Relaxed structures: Ag3Sn with Bi on 1 of 6 Sn sites

The cell and atoms relaxed within their starting symmetry. The learned potential PET-MAD chose the sites of any additives.

The crystal (Ag18BiSn5), relaxed in r2SCAN:
24
Lattice="7.12 -0.0023 0.0048 3.2695 7.0163 0.0154 0.5821 1.6145 9.1843" pbc="T T T"
Ag 4.551 5.158 0.27
Ag 2.397 3.205 0.545
Bi 6.483 2.905 1.02
Ag 4.156 0.983 1.269
Ag 1.323 0.662 1.832
Sn 9.388 5.824 2.055
Ag 6.459 5.559 2.581
Ag 4.162 3.65 2.835
Ag 8.458 3.308 3.383
Ag 6.169 1.351 3.655
Sn 3.207 1.114 4.098
Ag 4.194 6.221 4.361
Ag 8.416 5.908 4.874
Sn 6.132 3.993 5.085
Ag 3.186 3.728 5.608
Ag 0.925 1.798 5.859
Ag 5.123 1.502 6.386
Ag 6.15 6.596 6.681
Sn 3.19 6.324 7.139
Ag 8.037 4.418 7.333
Ag 5.129 4.092 7.867
Sn 2.834 2.238 8.176
Ag 7.016 1.893 8.608
Ag 8.032 7.078 8.903
